Relaxed structures: Ag(111) on Sr-ended SrZrO3(010) (orthorhombic perovskite structure)

The metal film is strained to fit the substrate, and the learned potential PET-MAD placed it. DFT then relaxed the substrate's upper half and the film's two nearest planes, with the rest of the film rigid.

The substrate's slab alone (36 O, 12 Sr and 12 Zr atoms), relaxed in r2SCAN+rVV10:
60
Lattice="5.7761 0 0 0 17.473 0 0 0 27.3755" pbc="T T F"
O 1.592 1.309 5.5
O 1.296 4.221 5.501
O 1.592 7.133 5.5
O 1.296 10.045 5.501
O 1.592 12.957 5.5
O 1.296 15.87 5.501
Zr 0.062 0.031 5.811
Zr 2.826 2.943 5.811
Zr 0.062 5.855 5.811
Zr 2.826 8.767 5.811
Zr 0.062 11.68 5.811
Zr 2.826 14.592 5.811
O 4.432 1.547 6.087
O 4.231 4.459 6.087
O 4.432 7.371 6.087
O 4.231 10.283 6.087
O 4.432 13.195 6.087
O 4.231 16.108 6.087
Sr 2.927 0.181 7.75
O 2.453 2.802 7.75
Sr 5.737 3.093 7.75
O 0.435 5.714 7.75
Sr 2.927 6.005 7.75
O 2.453 8.626 7.75
Sr 5.737 8.917 7.75
O 0.435 11.539 7.75
Sr 2.927 11.829 7.75
O 2.453 14.451 7.75
Sr 5.737 14.741 7.75
O 0.435 17.363 7.75
O 4.609 1.727 9.578
O 4.06 4.639 9.578
O 4.609 7.551 9.578
O 4.06 10.463 9.578
O 4.609 13.375 9.578
O 4.06 16.287 9.578
Zr 2.871 2.882 9.86
Zr 0.02 5.793 9.86
Zr 2.871 8.706 9.86
Zr 0.02 11.617 9.86
Zr 2.871 14.53 9.86
Zr 0.02 17.442 9.86
O 1.74 1.152 10.101
O 1.153 4.065 10.102
O 1.74 6.976 10.101
O 1.153 9.889 10.102
O 1.74 12.801 10.101
O 1.153 15.714 10.102
Sr 5.655 2.667 11.698
Sr 3.012 5.579 11.698
Sr 5.655 8.491 11.698
Sr 3.012 11.403 11.698
Sr 5.655 14.315 11.698
Sr 3.012 17.228 11.698
O 5.417 0.157 11.855
O 3.254 3.07 11.855
O 5.417 5.981 11.855
O 3.254 8.894 11.855
O 5.417 11.806 11.855
O 3.254 14.718 11.855

The strained film alone (56 Ag atoms), relaxed in r2SCAN+rVV10:
56
Lattice="5.7761 0 0 0 17.473 0 0 0 27.3755" pbc="T T F"
Ag 1.934 1.101 14.143
Ag 4.822 1.101 14.143
Ag 0.696 3.598 14.144
Ag 3.584 3.598 14.144
Ag 2.346 6.094 14.143
Ag 5.234 6.094 14.143
Ag 1.109 8.59 14.143
Ag 3.997 8.59 14.143
Ag 2.759 11.086 14.144
Ag 5.647 11.086 14.143
Ag 1.521 13.582 14.143
Ag 4.409 13.582 14.143
Ag 0.283 16.078 14.143
Ag 3.171 16.078 14.143
Ag 0.457 1.95 16.48
Ag 3.345 1.95 16.48
Ag 2.107 4.446 16.48
Ag 4.995 4.446 16.48
Ag 0.87 6.942 16.48
Ag 3.758 6.942 16.48
Ag 2.52 9.438 16.48
Ag 5.408 9.438 16.48
Ag 1.282 11.934 16.48
Ag 4.17 11.934 16.48
Ag 0.044 14.43 16.48
Ag 2.932 14.43 16.48
Ag 1.695 16.927 16.48
Ag 4.583 16.927 16.48
Ag 0.237 0.289 18.8
Ag 3.125 0.289 18.8
Ag 1.887 2.785 18.8
Ag 4.775 2.785 18.8
Ag 0.649 5.281 18.8
Ag 3.537 5.281 18.8
Ag 2.3 7.777 18.8
Ag 5.188 7.777 18.8
Ag 1.062 10.273 18.8
Ag 3.95 10.273 18.8
Ag 2.712 12.77 18.8
Ag 5.6 12.77 18.8
Ag 1.474 15.266 18.8
Ag 4.362 15.266 18.8
Ag 1.749 1.121 21.153
Ag 4.637 1.121 21.153
Ag 0.512 3.617 21.153
Ag 3.4 3.617 21.153
Ag 2.162 6.113 21.153
Ag 5.05 6.113 21.153
Ag 0.924 8.609 21.153
Ag 3.812 8.609 21.153
Ag 2.575 11.105 21.153
Ag 5.463 11.105 21.153
Ag 1.337 13.601 21.153
Ag 4.225 13.601 21.153
Ag 0.099 16.098 21.153
Ag 2.987 16.098 21.153
